Relaxed structures from a DFT study of S substituting for Ni at the metastable form of the coincidence interface of NiAl(110) with N-terminated wurtzite AlN(000-1)

They can include metastable forms and reference structures, such as a clean host or a free molecule. Learned potentials proposed many of the starting structures, and made any amorphous part.

A slab (Al98N44Ni53S, net moment 2.7 μB), relaxed in r2SCAN with the first 38 atoms held:
196
Lattice="0 8.0993 0 -11.4542 0 0 0 0 35.63" pbc="T T F"
N -9.821 0.411 13.834
N -4.625 1.876 13.835
N -7.736 2.589 13.781
N -10.871 3.323 13.76
N -2.55 4.084 13.802
N -5.661 4.83 13.828
N -8.753 5.549 13.825
N -0.423 6.28 13.809
N -3.589 7.029 13.772
N -6.723 7.764 13.758
N -1.492 1.144 13.863
Al -2.197 5.852 14.303
Al -3.248 0.661 14.429
Al -6.376 1.395 14.372
Al -9.485 2.189 14.405
Al -10.5 5.042 14.375
Al -5.342 6.616 14.374
Al -1.157 2.929 14.454
Al -4.289 3.638 14.496
Al -7.391 4.315 14.469
Al -8.442 7.317 14.474
Al -0.1 8.026 14.504
Ni -9.312 3.598 16.742
Ni -6.408 7.71 16.663
Ni -3.569 7.716 16.778
Al -7.868 1.613 16.922
Al -4.984 1.639 16.898
Al -2.144 1.629 16.937
Ni -6.478 3.649 16.888
Ni -0.73 3.635 16.87
Ni -3.63 3.664 16.94
Ni -9.245 7.667 16.92
Al -10.753 1.602 16.951
Al -10.72 5.675 17.004
Al -7.865 5.667 16.959
Al -5.024 5.658 16.972
Al -2.141 5.668 17.018
Ni -0.677 7.699 16.954
S -6.905 5.951 5.482
N -8.004 6.962 6.138
N -7.287 4.552 6.397
N -5.503 6.468 6.409
N -3.302 0.668 6.537
N -9.455 2.267 6.479
N -0.161 8.077 6.478
N -6.363 1.477 6.567
N -1.152 2.896 6.633
N -4.248 3.641 6.562
N -10.528 5.164 6.582
N -2.212 5.852 6.614
Al -7.723 2.633 6.834
Al -10.031 0.641 6.901
Al -1.543 1.079 6.907
Al -4.621 1.908 6.903
Al -10.817 3.414 6.916
Al -0.405 6.345 6.926
Al -3.642 7.032 6.86
Al -2.57 4.062 6.997
Al -8.854 5.536 7.04
Al -6.653 7.898 7.052
Al -5.531 4.7 7.15
N -9.784 0.384 8.796
N -7.725 2.684 8.838
N -3.625 6.992 8.831
N -1.505 1.138 8.879
N -4.603 1.866 8.919
N -10.879 3.333 8.9
N -2.509 4.085 8.932
N -8.768 5.573 8.914
N -0.479 6.303 8.905
N -6.713 7.768 8.923
N -5.654 4.813 8.989
Al -9.462 2.174 9.341
Al -3.248 0.677 9.375
Al -6.361 1.472 9.368
Al -1.153 2.881 9.435
Al -4.254 3.606 9.444
Al -10.552 5.107 9.379
Al -2.205 5.849 9.427
Al -0.113 8.062 9.371
Al -7.41 4.385 9.479
Al -5.338 6.58 9.469
Al -8.457 7.325 9.454
N -3.239 0.704 11.335
N -6.371 1.459 11.323
N -9.481 2.172 11.298
N -10.525 5.129 11.334
N -0.111 8.088 11.328
N -1.169 2.91 11.355
N -4.283 3.654 11.366
N -7.412 4.399 11.377
N -2.205 5.873 11.36
N -5.334 6.606 11.363
N -8.469 7.344 11.352
Al -10.867 3.357 11.836
Al -9.835 0.437 11.901
Al -1.496 1.157 11.903
Al -4.621 1.893 11.875
Al -7.75 2.627 11.862
Al -2.54 4.098 11.884
Al -5.659 4.836 11.903
Al -8.787 5.583 11.901
Al -0.438 6.324 11.861
Al -3.584 7.06 11.868
Al -6.719 7.803 11.851
Ni -6.434 1.634 18.95
Al -10.716 3.633 18.892
Al -7.886 3.632 18.888
Al -5.026 3.645 18.929
Al -2.144 3.646 18.926
Al -10.715 7.69 18.94
Al -7.833 7.692 18.89
Al -5.023 7.704 18.854
Al -2.168 7.701 18.913
Ni -9.284 1.591 18.952
Ni -3.597 1.637 18.979
Ni -0.718 1.614 18.979
Ni -9.267 5.665 18.991
Ni -6.449 5.653 18.997
Ni -3.609 5.677 18.972
Ni -0.697 5.671 18.975
Ni -9.291 3.639 20.929
Ni -0.7 3.643 20.936
Ni -6.438 7.694 20.93
Ni -3.597 7.698 20.935
Al -10.721 1.617 20.966
Al -7.866 1.616 20.969
Al -5.019 1.618 20.972
Al -2.149 1.619 20.974
Ni -6.451 3.643 20.96
Ni -3.587 3.646 20.966
Al -10.72 5.666 20.978
Al -7.867 5.668 20.995
Al -5.017 5.673 20.984
Al -2.148 5.672 20.971
Ni -9.279 7.692 20.964
Ni -0.711 7.695 20.961
Ni -9.293 1.614 22.991
Ni -6.447 1.631 22.989
Ni -3.591 1.62 22.987
Ni -0.697 1.611 22.98
Al -10.716 3.643 22.983
Al -7.885 3.642 22.992
Al -5.024 3.643 22.99
Al -2.129 3.644 22.968
Ni -9.294 5.677 23.011
Ni -6.446 5.657 23.008
Ni -3.59 5.665 22.988
Ni -0.698 5.676 22.982
Al -10.715 7.694 22.987
Al -7.856 7.695 23.007
Al -5.029 7.694 22.994
Al -2.155 7.692 22.982
Al -10.711 1.619 25.007
Al -7.866 1.617 25.018
Al -5.038 1.614 25.02
Al -2.145 1.612 24.962
Ni -6.477 3.644 25.03
Ni -3.573 3.642 24.973
Ni -0.683 3.64 25.008
Al -10.716 5.665 25.013
Al -7.866 5.668 25.029
Al -5.034 5.672 25.026
Al -2.144 5.673 24.964
Ni -3.616 7.694 25.025
Ni -0.67 7.693 25.009
Ni -9.284 3.643 25.072
Ni -9.285 7.689 25.06
Ni -6.459 7.691 25.095
Ni -0.724 1.616 26.946
Ni -0.726 5.669 26.95
Ni -9.296 1.61 27
Ni -3.559 1.591 26.969
Al -4.968 3.641 26.953
Al -2.15 3.642 26.972
Ni -9.299 5.674 27.006
Ni -3.557 5.694 26.97
Al -2.127 7.693 26.965
Ni -6.485 1.638 27.051
Al -10.689 3.642 27.111
Ni -6.483 5.645 27.058
Al -10.675 7.692 27.12
Al -5.083 7.691 27.132
Al -7.901 3.642 27.204
Al -7.881 7.692 27.17
Ni -6.144 3.644 28.867
Ni -3.521 3.642 28.913
Ni -0.817 3.642 28.903
Ni -3.487 7.693 28.895
Ni -0.801 7.693 28.914
Al -10.85 1.622 28.971
Al -4.934 1.602 29.035
Al -10.85 5.661 28.974
Al -4.932 5.685 29.038
Al -2.155 1.62 29.149
Al -2.155 5.665 29.151

A slab (Al98N44Ni54, net moment 6.8 μB), relaxed in r2SCAN with the first 38 atoms held:
196
Lattice="0 8.0993 0 -11.4542 0 0 0 0 35.63" pbc="T T F"
N -9.821 0.411 13.834
N -4.625 1.876 13.835
N -7.736 2.589 13.781
N -10.871 3.323 13.76
N -2.55 4.084 13.802
N -5.661 4.83 13.828
N -8.753 5.549 13.825
N -0.423 6.28 13.809
N -3.589 7.029 13.772
N -6.723 7.764 13.758
N -1.492 1.144 13.863
Al -2.197 5.852 14.303
Al -3.248 0.661 14.429
Al -6.376 1.395 14.372
Al -9.485 2.189 14.405
Al -10.5 5.042 14.375
Al -5.342 6.616 14.374
Al -1.157 2.929 14.454
Al -4.289 3.638 14.496
Al -7.391 4.315 14.469
Al -8.442 7.317 14.474
Al -0.1 8.026 14.504
Ni -9.312 3.598 16.742
Ni -6.408 7.71 16.663
Ni -3.569 7.716 16.778
Al -7.868 1.613 16.922
Al -4.984 1.639 16.898
Al -2.144 1.629 16.937
Ni -6.478 3.649 16.888
Ni -0.73 3.635 16.87
Ni -3.63 3.664 16.94
Ni -9.245 7.667 16.92
Al -10.753 1.602 16.951
Al -10.72 5.675 17.004
Al -7.865 5.667 16.959
Al -5.024 5.658 16.972
Al -2.141 5.668 17.018
Ni -0.677 7.699 16.954
N -3.243 0.725 6.544
N -9.49 2.197 6.513
N -4.283 3.664 6.535
N -10.532 5.138 6.514
N -6.366 1.455 6.626
N -1.156 2.934 6.631
N -7.404 4.409 6.622
N -2.202 5.885 6.636
N -5.323 6.606 6.552
N -8.447 7.354 6.624
N -0.124 8.078 6.624
Al -4.569 1.92 6.92
Al -10.805 3.392 6.903
Al -5.603 4.857 6.921
Al -3.621 7.098 6.934
Al -9.817 0.495 6.953
Al -1.546 1.148 6.968
Al -7.801 2.622 6.955
Al -2.59 4.099 6.968
Al -8.846 5.568 6.95
Al -0.402 6.268 6.961
Al -6.654 7.748 6.964
N -9.832 0.385 8.894
N -1.478 1.146 8.903
N -4.625 1.869 8.895
N -7.729 2.618 8.9
N -10.877 3.348 8.899
N -2.523 4.089 8.909
N -5.671 4.816 8.892
N -8.764 5.559 8.895
N -0.463 6.31 8.909
N -3.561 7.021 8.914
N -6.717 7.782 8.905
Al -3.239 0.695 9.398
Al -6.358 1.438 9.429
Al -9.494 2.163 9.38
Al -1.15 2.903 9.436
Al -4.292 3.635 9.392
Al -7.395 4.376 9.433
Al -10.527 5.108 9.385
Al -2.197 5.849 9.443
Al -5.323 6.576 9.379
Al -8.455 7.317 9.434
Al -0.118 8.061 9.447
N -3.239 0.725 11.347
N -6.363 1.45 11.348
N -9.489 2.176 11.322
N -4.292 3.66 11.335
N -10.521 5.132 11.335
N -5.334 6.601 11.325
N -8.463 7.339 11.348
N -1.171 2.918 11.353
N -7.407 4.393 11.354
N -2.195 5.866 11.37
N -0.123 8.084 11.368
Al -10.869 3.363 11.846
Al -3.589 7.061 11.844
Al -6.712 7.785 11.846
Al -9.829 0.43 11.903
Al -1.499 1.167 11.92
Al -4.619 1.906 11.887
Al -7.748 2.63 11.861
Al -2.551 4.098 11.881
Al -5.661 4.844 11.888
Al -8.776 5.579 11.893
Al -0.437 6.317 11.881
Al -10.716 3.633 18.892
Al -7.886 3.632 18.89
Al -5.026 3.645 18.93
Al -2.144 3.646 18.926
Al -10.715 7.691 18.94
Al -7.833 7.693 18.891
Al -5.023 7.704 18.854
Al -2.169 7.701 18.913
Ni -9.284 1.591 18.953
Ni -6.434 1.635 18.952
Ni -3.597 1.637 18.979
Ni -0.718 1.614 18.978
Ni -9.267 5.665 18.99
Ni -6.448 5.654 18.996
Ni -3.607 5.677 18.971
Ni -0.698 5.671 18.974
Ni -9.292 3.641 20.931
Ni -0.702 3.642 20.936
Ni -6.436 7.693 20.931
Ni -3.597 7.7 20.934
Al -10.721 1.618 20.966
Al -7.865 1.616 20.971
Al -5.019 1.618 20.974
Al -2.151 1.619 20.973
Ni -6.448 3.644 20.965
Ni -3.587 3.645 20.967
Al -10.725 5.667 20.976
Al -7.866 5.668 20.99
Al -5.011 5.673 20.982
Al -2.149 5.673 20.971
Ni -9.28 7.692 20.966
Ni -0.712 7.696 20.962
Ni -9.292 1.613 22.992
Ni -6.444 1.629 22.995
Ni -3.594 1.62 22.988
Ni -0.699 1.612 22.975
Al -10.719 3.644 22.983
Al -7.883 3.641 22.993
Al -5.021 3.643 22.995
Al -2.132 3.643 22.971
Ni -9.298 5.677 22.997
Ni -6.439 5.655 22.992
Ni -3.581 5.664 22.993
Ni -0.709 5.676 22.986
Al -10.718 7.694 22.99
Al -7.855 7.696 23.007
Al -5.026 7.694 22.998
Al -2.156 7.693 22.983
Al -10.713 1.619 25.002
Al -7.866 1.617 25.017
Al -5.036 1.618 25.027
Al -2.147 1.616 24.963
Ni -6.477 3.647 25.045
Ni -3.571 3.641 24.988
Ni -0.693 3.638 25.008
Al -10.738 5.668 24.996
Al -7.861 5.672 24.998
Al -5.013 5.675 25.009
Al -2.138 5.675 24.996
Ni -3.606 7.699 25.029
Ni -0.684 7.698 25.011
Ni -9.282 3.646 25.069
Ni -9.279 7.689 25.066
Ni -6.463 7.697 25.102
Ni -0.729 1.621 26.94
Ni -9.316 5.678 26.931
Ni -9.295 1.602 26.992
Ni -3.548 1.603 26.974
Al -4.974 3.643 26.975
Al -2.149 3.655 26.991
Ni -6.432 5.661 26.988
Ni -3.571 5.699 27.007
Ni -0.695 5.674 27.019
Al -2.128 7.692 26.981
Ni -6.495 1.643 27.055
Al -10.702 3.638 27.088
Al -10.686 7.697 27.103
Al -5.066 7.713 27.122
Al -7.915 3.634 27.212
Al -7.881 7.674 27.229
Ni -6.204 3.698 28.898
Ni -3.537 3.669 28.924
Ni -0.793 3.664 28.905
Ni -7.956 5.494 28.852
Ni -3.499 7.705 28.907
Ni -0.782 7.689 28.912
Al -10.839 1.626 28.962
Al -4.943 1.632 29.035
Al -10.634 5.661 29.016
Al -5.018 5.731 29.072
Al -2.14 5.679 29.148
Al -2.144 1.633 29.151

A slab (Al98N44Ni53S, net moment 6.8 μB), relaxed in r2SCAN with the first 38 atoms held:
196
Lattice="0 8.0993 0 -11.4542 0 0 0 0 35.63" pbc="T T F"
N -9.821 0.411 13.834
N -4.625 1.876 13.835
N -7.736 2.589 13.781
N -10.871 3.323 13.76
N -2.55 4.084 13.802
N -5.661 4.83 13.828
N -8.753 5.549 13.825
N -0.423 6.28 13.809
N -3.589 7.029 13.772
N -6.723 7.764 13.758
N -1.492 1.144 13.863
Al -2.197 5.852 14.303
Al -3.248 0.661 14.429
Al -6.376 1.395 14.372
Al -9.485 2.189 14.405
Al -10.5 5.042 14.375
Al -5.342 6.616 14.374
Al -1.157 2.929 14.454
Al -4.289 3.638 14.496
Al -7.391 4.315 14.469
Al -8.442 7.317 14.474
Al -0.1 8.026 14.504
Ni -9.312 3.598 16.742
Ni -6.408 7.71 16.663
Ni -3.569 7.716 16.778
Al -7.868 1.613 16.922
Al -4.984 1.639 16.898
Al -2.144 1.629 16.937
Ni -6.478 3.649 16.888
Ni -0.73 3.635 16.87
Ni -3.63 3.664 16.94
Ni -9.245 7.667 16.92
Al -10.753 1.602 16.951
Al -10.72 5.675 17.004
Al -7.865 5.667 16.959
Al -5.024 5.658 16.972
Al -2.141 5.668 17.018
Ni -0.677 7.699 16.954
N -6.367 1.45 6.546
N -4.283 3.671 6.541
N -10.532 5.139 6.515
N -0.119 8.079 6.5
N -3.243 0.728 6.624
N -9.49 2.199 6.63
N -1.165 2.924 6.631
N -7.407 4.4 6.619
N -2.197 5.879 6.639
N -5.324 6.611 6.551
N -8.446 7.353 6.626
Al -9.891 0.412 6.949
Al -1.443 1.111 6.947
Al -4.662 1.942 6.921
Al -5.61 4.864 6.919
Al -0.391 6.337 6.904
Al -6.646 7.802 6.928
Al -7.696 2.594 6.962
Al -10.859 3.439 6.965
Al -2.588 4.093 6.974
Al -8.842 5.565 6.952
Al -3.629 7.044 6.976
N -9.813 0.405 8.893
N -1.506 1.153 8.892
N -4.601 1.864 8.894
N -7.755 2.628 8.901
N -10.869 3.333 8.91
N -2.522 4.093 8.911
N -5.671 4.809 8.892
N -8.769 5.562 8.896
N -0.459 6.295 8.902
N -3.558 7.034 8.92
N -6.716 7.764 8.903
Al -3.238 0.702 9.441
Al -6.358 1.428 9.379
Al -9.488 2.158 9.433
Al -1.162 2.898 9.439
Al -4.287 3.632 9.395
Al -7.402 4.382 9.434
Al -10.53 5.114 9.389
Al -2.183 5.85 9.441
Al -5.333 6.575 9.38
Al -8.447 7.32 9.431
Al -0.121 8.058 9.394
N -6.363 1.452 11.325
N -9.49 2.177 11.346
N -4.291 3.659 11.337
N -10.521 5.129 11.337
N -5.331 6.599 11.326
N -8.465 7.338 11.349
N -0.123 8.087 11.344
N -3.239 0.724 11.365
N -1.17 2.917 11.352
N -7.407 4.394 11.354
N -2.197 5.866 11.37
Al -6.712 7.788 11.837
Al -9.833 0.425 11.903
Al -1.494 1.164 11.92
Al -4.625 1.907 11.886
Al -7.742 2.629 11.862
Al -10.872 3.365 11.854
Al -2.551 4.099 11.882
Al -5.661 4.844 11.888
Al -8.776 5.579 11.894
Al -0.437 6.321 11.871
Al -3.59 7.057 11.851
Ni -6.434 1.632 18.949
Al -10.716 3.632 18.891
Al -7.886 3.63 18.888
Al -5.026 3.645 18.929
Al -2.144 3.646 18.927
Al -10.715 7.689 18.94
Al -7.833 7.691 18.891
Al -5.023 7.703 18.855
Al -2.168 7.7 18.913
Ni -9.284 1.589 18.952
Ni -3.597 1.637 18.977
Ni -0.718 1.614 18.976
Ni -9.267 5.662 18.992
Ni -6.449 5.651 18.998
Ni -3.608 5.676 18.974
Ni -0.697 5.671 18.977
Ni -9.29 3.64 20.928
Ni -0.698 3.644 20.937
Ni -6.439 7.696 20.932
Ni -3.597 7.697 20.935
Al -10.722 1.618 20.963
Al -7.866 1.617 20.966
Al -5.02 1.619 20.97
Al -2.149 1.619 20.969
Ni -6.452 3.645 20.961
Ni -3.589 3.647 20.968
Al -10.72 5.668 20.98
Al -7.868 5.67 20.998
Al -5.017 5.674 20.985
Al -2.148 5.672 20.974
Ni -9.28 7.694 20.967
Ni -0.71 7.694 20.963
Ni -9.294 1.621 22.982
Ni -6.447 1.633 22.984
Ni -3.591 1.621 22.978
Ni -0.699 1.613 22.972
Al -10.715 3.646 22.984
Al -7.884 3.648 22.994
Al -5.026 3.645 22.993
Al -2.131 3.644 22.967
Ni -9.296 5.682 23.018
Ni -6.444 5.661 23.011
Ni -3.589 5.663 22.991
Ni -0.697 5.675 22.989
Al -10.716 7.693 22.992
Al -7.858 7.694 23.01
Al -5.026 7.693 22.994
Al -2.154 7.691 22.98
Al -10.728 1.61 24.993
Al -7.867 1.605 24.999
Al -5.023 1.613 25.01
Al -2.147 1.612 24.958
Ni -6.478 3.631 25.042
Ni -3.573 3.646 24.979
Ni -0.691 3.641 25.001
Al -10.706 5.66 25.03
Al -7.867 5.659 25.029
Al -5.035 5.668 25.03
Al -2.142 5.67 24.974
Ni -3.603 7.688 25.023
Ni -0.685 7.683 25.009
Ni -9.284 3.631 25.078
Ni -9.291 7.68 25.075
Ni -6.446 7.682 25.091
Ni -0.738 1.603 26.942
Ni -9.334 1.595 26.977
Ni -6.446 1.638 27.023
Ni -3.549 1.594 26.97
Al -4.976 3.646 26.967
Al -2.152 3.642 26.977
Ni -3.563 5.692 26.979
Ni -0.712 5.663 26.968
Al -2.129 7.685 26.979
Al -10.721 3.628 27.086
Ni -9.256 5.663 27.078
Ni -6.489 5.713 27.085
Al -10.69 7.679 27.121
Al -5.056 7.707 27.133
Al -7.875 7.772 27.122
Al -7.901 3.532 27.161
Ni -0.817 3.65 28.909
Ni -3.541 3.658 28.916
Ni -6.177 3.758 28.921
S -7.878 5.233 28.875
Ni -3.489 7.719 28.919
Ni -0.793 7.699 28.928
Al -10.844 1.631 28.959
Al -4.945 1.647 29.024
Al -10.885 5.653 29.025
Al -4.849 5.72 29.09
Al -2.152 1.634 29.155
Al -2.147 5.677 29.155

A slab (Al98N44Ni53S, net moment 6.8 μB), relaxed in r2SCAN with the first 38 atoms held:
196
Lattice="0 8.0993 0 -11.4542 0 0 0 0 35.63" pbc="T T F"
N -9.821 0.411 13.834
N -4.625 1.876 13.835
N -7.736 2.589 13.781
N -10.871 3.323 13.76
N -2.55 4.084 13.802
N -5.661 4.83 13.828
N -8.753 5.549 13.825
N -0.423 6.28 13.809
N -3.589 7.029 13.772
N -6.723 7.764 13.758
N -1.492 1.144 13.863
Al -2.197 5.852 14.303
Al -3.248 0.661 14.429
Al -6.376 1.395 14.372
Al -9.485 2.189 14.405
Al -10.5 5.042 14.375
Al -5.342 6.616 14.374
Al -1.157 2.929 14.454
Al -4.289 3.638 14.496
Al -7.391 4.315 14.469
Al -8.442 7.317 14.474
Al -0.1 8.026 14.504
Ni -9.312 3.598 16.742
Ni -6.408 7.71 16.663
Ni -3.569 7.716 16.778
Al -7.868 1.613 16.922
Al -4.984 1.639 16.898
Al -2.144 1.629 16.937
Ni -6.478 3.649 16.888
Ni -0.73 3.635 16.87
Ni -3.63 3.664 16.94
Ni -9.245 7.667 16.92
Al -10.753 1.602 16.951
Al -10.72 5.675 17.004
Al -7.865 5.667 16.959
Al -5.024 5.658 16.972
Al -2.141 5.668 17.018
Ni -0.677 7.699 16.954
N -6.366 1.45 6.546
N -4.283 3.671 6.541
N -10.532 5.139 6.515
N -0.119 8.079 6.5
N -3.243 0.728 6.623
N -9.49 2.199 6.629
N -1.164 2.924 6.631
N -7.407 4.399 6.619
N -2.197 5.879 6.639
N -5.324 6.611 6.552
N -8.446 7.353 6.625
Al -9.89 0.412 6.948
Al -1.443 1.11 6.947
Al -4.662 1.942 6.921
Al -5.611 4.864 6.919
Al -0.391 6.337 6.904
Al -6.646 7.802 6.928
Al -7.696 2.593 6.962
Al -10.859 3.439 6.965
Al -2.587 4.093 6.974
Al -8.841 5.564 6.952
Al -3.629 7.045 6.976
N -9.813 0.405 8.892
N -1.506 1.153 8.892
N -4.601 1.864 8.894
N -7.755 2.628 8.901
N -10.869 3.333 8.91
N -2.522 4.093 8.912
N -5.671 4.809 8.892
N -8.77 5.562 8.896
N -0.459 6.295 8.902
N -3.558 7.034 8.92
N -6.716 7.764 8.903
Al -3.238 0.702 9.441
Al -6.358 1.428 9.38
Al -9.488 2.158 9.433
Al -1.162 2.898 9.439
Al -4.287 3.632 9.395
Al -7.402 4.382 9.434
Al -10.53 5.114 9.389
Al -2.183 5.85 9.442
Al -5.333 6.575 9.38
Al -8.447 7.32 9.43
Al -0.121 8.058 9.394
N -6.363 1.452 11.326
N -9.49 2.177 11.346
N -4.291 3.659 11.337
N -10.521 5.129 11.338
N -5.331 6.599 11.326
N -8.465 7.338 11.348
N -0.123 8.087 11.344
N -3.239 0.723 11.365
N -1.17 2.917 11.353
N -7.407 4.394 11.354
N -2.197 5.866 11.37
Al -6.712 7.788 11.837
Al -9.833 0.425 11.903
Al -1.494 1.164 11.92
Al -4.625 1.907 11.886
Al -7.742 2.629 11.862
Al -10.872 3.365 11.854
Al -2.551 4.099 11.882
Al -5.661 4.844 11.888
Al -8.776 5.579 11.894
Al -0.437 6.321 11.871
Al -3.59 7.057 11.851
Al -10.716 3.633 18.893
Al -7.883 3.631 18.892
Al -5.026 3.645 18.933
Al -2.146 3.646 18.929
Al -10.716 7.691 18.939
Al -7.833 7.693 18.889
Al -5.022 7.704 18.851
Al -2.168 7.701 18.911
Ni -9.284 1.591 18.953
Ni -6.433 1.633 18.951
Ni -3.598 1.637 18.976
Ni -0.718 1.615 18.978
Ni -9.267 5.665 18.989
Ni -6.446 5.654 18.993
Ni -3.607 5.677 18.972
Ni -0.7 5.67 18.974
Ni -9.288 3.64 20.93
Ni -0.704 3.641 20.938
Ni -6.432 7.692 20.923
Ni -3.598 7.698 20.93
Al -10.721 1.617 20.966
Al -7.861 1.616 20.971
Al -5.019 1.619 20.973
Al -2.152 1.619 20.972
Ni -6.444 3.643 20.975
Ni -3.589 3.645 20.979
Al -10.728 5.666 20.973
Al -7.861 5.667 20.988
Al -5.01 5.671 20.983
Al -2.152 5.671 20.974
Ni -9.279 7.691 20.961
Ni -0.713 7.695 20.959
Ni -9.289 1.614 22.991
Ni -6.433 1.624 23
Ni -3.597 1.622 22.984
Ni -0.703 1.614 22.973
Al -10.717 3.641 22.977
Al -7.87 3.641 22.998
Al -5.023 3.643 23.015
Al -2.143 3.643 22.986
Ni -9.295 5.675 22.979
Ni -6.431 5.661 22.997
Ni -3.584 5.661 23.003
Ni -0.714 5.672 22.985
Al -10.719 7.694 22.984
Al -7.853 7.695 22.993
Al -5.023 7.693 22.995
Al -2.158 7.691 22.98
Al -10.707 1.616 25.001
Al -7.864 1.617 25.002
Al -5.03 1.618 25.037
Al -2.142 1.617 24.952
Ni -9.272 3.64 25.048
Ni -3.606 3.643 25.034
Ni -0.685 3.638 24.999
Al -10.741 5.667 24.974
Al -7.86 5.668 24.98
Al -5.014 5.668 25.029
Al -2.153 5.667 25.006
Ni -3.611 7.693 25.023
Ni -0.69 7.695 25.001
Ni -6.467 3.641 25.094
Ni -9.268 7.693 25.051
Ni -6.462 7.696 25.081
Ni -0.72 1.615 26.938
Ni -9.309 5.668 26.885
Ni -9.252 1.616 26.99
Ni -6.495 1.618 27.032
Ni -3.521 1.62 26.952
Al -2.118 3.653 26.966
Ni -6.454 5.665 26.965
Ni -0.69 5.669 27.006
Al -2.125 7.681 26.963
Al -10.672 3.635 27.073
Al -5.058 3.631 27.126
Ni -3.612 5.662 27.069
Al -10.671 7.699 27.073
Al -5.057 7.701 27.119
Al -7.891 3.663 27.266
Al -7.887 7.669 27.262
Al -10.789 1.616 28.942
Ni -3.431 3.636 28.889
Ni -0.746 3.654 28.89
Ni -8.015 5.665 28.883
Ni -3.432 7.696 28.887
Ni -0.748 7.681 28.888
Al -4.878 1.613 28.958
Al -10.607 5.667 28.98
Al -4.964 5.676 29.131
Al -2.095 1.617 29.166
Al -2.086 5.667 29.17
S -6.685 5.643 30.496
